Relaxed structures from a DFT study of atomic Al adsorbed on Al/Ni-terminated NiAl(110) precovered with 3.2 I per nm²

They can include metastable forms and reference structures, such as a clean host or a free molecule. Learned potentials proposed many of the starting structures, and made any amorphous part.

A slab (Al33I3Ni32), relaxed in rev-vdW-DF2 with the first 32 atoms held:
68
Lattice="9.9787 0 0 -3.3262 9.408 0 0 0 22.5" pbc="T T F"
Ni 0 0 6
Al 2.495 0 6
Ni 4.989 0 6
Al 7.484 0 6
Al -0.832 2.352 6
Ni 1.663 2.352 6
Al 4.158 2.352 6
Ni 6.652 2.352 6
Ni -1.663 4.704 6
Al 0.832 4.704 6
Ni 3.326 4.704 6
Al 5.821 4.704 6
Al -2.495 7.056 6
Ni 0 7.056 6
Al 2.495 7.056 6
Ni 4.989 7.056 6
Al 0.832 1.176 8.037
Ni 3.326 1.176 8.037
Al 5.821 1.176 8.037
Ni 8.316 1.176 8.037
Ni 0 3.528 8.037
Al 2.495 3.528 8.037
Ni 4.989 3.528 8.037
Al 7.484 3.528 8.037
Al -0.832 5.88 8.037
Ni 1.663 5.88 8.037
Al 4.158 5.88 8.037
Ni 6.653 5.88 8.037
Ni -1.663 8.232 8.037
Al 0.832 8.232 8.037
Ni 3.326 8.232 8.037
Al 5.821 8.232 8.037
Ni 4.971 0.005 10.042
Al 4.157 2.351 10.044
Al 0.841 4.716 10.046
Ni 3.343 4.698 10.044
Ni 5.001 7.042 10.044
Al -2.494 7.058 10.044
Ni -0.01 7.071 10.042
Al 4.149 9.395 10.046
Al 2.484 0.007 10.06
Ni 6.65 2.326 10.088
Ni 1.663 2.378 10.082
Al 9.145 2.353 10.063
Ni -1.64 4.715 10.088
Al 5.83 4.698 10.058
Al 2.496 7.056 10.071
Ni 6.628 9.399 10.082
Ni 8.292 1.132 12.024
Ni 3.305 1.207 12.019
Ni 5.003 3.5 12.014
Ni 0.034 3.565 12.024
Ni 6.684 5.877 12.014
Ni -1.7 8.242 12.019
Al 5.843 1.101 12.105
Al 0.855 1.159 12.075
Al 7.453 3.55 12.077
Al 2.471 3.599 12.108
Al 4.209 5.844 12.088
Al -0.754 5.884 12.105
Ni 1.686 5.912 12.088
Ni 3.304 8.2 12.088
Al 5.746 8.23 12.108
Al 0.779 8.269 12.082
Al 2.49 7.059 14
I 4.2 2.329 14.287
I 9.051 2.42 14.265
I -2.458 7.024 14.287

A slab (Al33I3Ni32), relaxed in rev-vdW-DF2 with the first 32 atoms held:
68
Lattice="9.9787 0 0 -3.3262 9.408 0 0 0 22.5" pbc="T T F"
Ni 0 0 6
Al 2.495 0 6
Ni 4.989 0 6
Al 7.484 0 6
Al -0.832 2.352 6
Ni 1.663 2.352 6
Al 4.158 2.352 6
Ni 6.652 2.352 6
Ni -1.663 4.704 6
Al 0.832 4.704 6
Ni 3.326 4.704 6
Al 5.821 4.704 6
Al -2.495 7.056 6
Ni 0 7.056 6
Al 2.495 7.056 6
Ni 4.989 7.056 6
Al 0.832 1.176 8.037
Ni 3.326 1.176 8.037
Al 5.821 1.176 8.037
Ni 8.316 1.176 8.037
Ni 0 3.528 8.037
Al 2.495 3.528 8.037
Ni 4.989 3.528 8.037
Al 7.484 3.528 8.037
Al -0.832 5.88 8.037
Ni 1.663 5.88 8.037
Al 4.158 5.88 8.037
Ni 6.653 5.88 8.037
Ni -1.663 8.232 8.037
Al 0.832 8.232 8.037
Ni 3.326 8.232 8.037
Al 5.821 8.232 8.037
Ni 4.979 0.004 10.048
Al 4.159 2.353 10.05
Al 0.835 4.707 10.048
Ni 3.337 4.708 10.045
Ni 4.995 7.045 10.045
Al -2.495 7.053 10.05
Al 2.494 7.055 10.038
Ni 6.652 2.339 10.068
Al -0.827 2.353 10.07
Ni 1.659 2.36 10.076
Ni -1.651 4.701 10.071
Al 5.819 4.704 10.069
Ni 0 7.064 10.051
Al -0.828 9.404 10.068
Al 4.156 9.404 10.052
Ni 6.644 9.402 10.072
Ni 3.343 1.166 12.027
Ni 8.301 1.158 12.028
Ni 5.008 3.51 12.028
Al 2.493 3.567 12.049
Ni 6.639 5.887 12.029
Ni -1.682 8.239 12.025
Ni 3.297 8.188 11.977
Al 0.869 1.145 12.078
Al 5.865 1.106 12.103
Al 7.451 3.547 12.07
Ni 0.035 3.585 12.07
Al -0.798 5.886 12.057
Ni 1.676 5.897 12.075
Al 4.157 5.885 12.139
Al 0.839 8.233 12.141
Al 5.741 8.245 12.096
Al 1.184 5.205 14.25
I -0.695 2.338 14.327
I 3.965 2.489 14.287
I -2.323 6.947 14.289

A slab (Al33I3Ni32), relaxed in rev-vdW-DF2 with the first 32 atoms held:
68
Lattice="9.9787 0 0 -3.3262 9.408 0 0 0 22.5" pbc="T T F"
Ni 0 0 6
Al 2.495 0 6
Ni 4.989 0 6
Al 7.484 0 6
Al -0.832 2.352 6
Ni 1.663 2.352 6
Al 4.158 2.352 6
Ni 6.652 2.352 6
Ni -1.663 4.704 6
Al 0.832 4.704 6
Ni 3.326 4.704 6
Al 5.821 4.704 6
Al -2.495 7.056 6
Ni 0 7.056 6
Al 2.495 7.056 6
Ni 4.989 7.056 6
Al 0.832 1.176 8.037
Ni 3.326 1.176 8.037
Al 5.821 1.176 8.037
Ni 8.316 1.176 8.037
Ni 0 3.528 8.037
Al 2.495 3.528 8.037
Ni 4.989 3.528 8.037
Al 7.484 3.528 8.037
Al -0.832 5.88 8.037
Ni 1.663 5.88 8.037
Al 4.158 5.88 8.037
Ni 6.653 5.88 8.037
Ni -1.663 8.232 8.037
Al 0.832 8.232 8.037
Ni 3.326 8.232 8.037
Al 5.821 8.232 8.037
Al 2.488 0.005 10.044
Ni 4.977 0.001 10.042
Ni 3.338 4.704 10.041
Al 5.827 4.7 10.044
Ni 4.994 7.045 10.041
Ni -0.005 7.067 10.042
Ni 6.651 2.333 10.076
Al -0.832 2.352 10.059
Ni 1.664 2.371 10.076
Al 4.158 2.352 10.075
Ni -1.645 4.711 10.076
Al 0.839 4.715 10.063
Al -2.495 7.056 10.075
Al 2.494 7.056 10.055
Al 4.15 9.398 10.063
Ni 6.634 9.4 10.076
Ni 8.275 1.119 12.035
Al 0.806 1.194 12.034
Ni 3.292 1.211 12.035
Ni 5.022 3.495 12.035
Al 7.509 3.51 12.035
Ni 0.04 3.585 12.034
Al 4.163 5.877 12.04
Ni 6.695 5.86 12.035
Al 0.825 8.237 12.04
Ni -1.708 8.253 12.035
Al 5.8 1.138 12.135
Al 2.514 3.568 12.135
Al -0.802 5.912 12.135
Ni 1.684 5.912 12.093
Ni 3.303 8.202 12.093
Al 5.79 8.201 12.135
Al 2.494 7.057 14.027
I 9.144 2.356 14.279
I 5.682 4.802 14.285
I -0.698 9.313 14.285
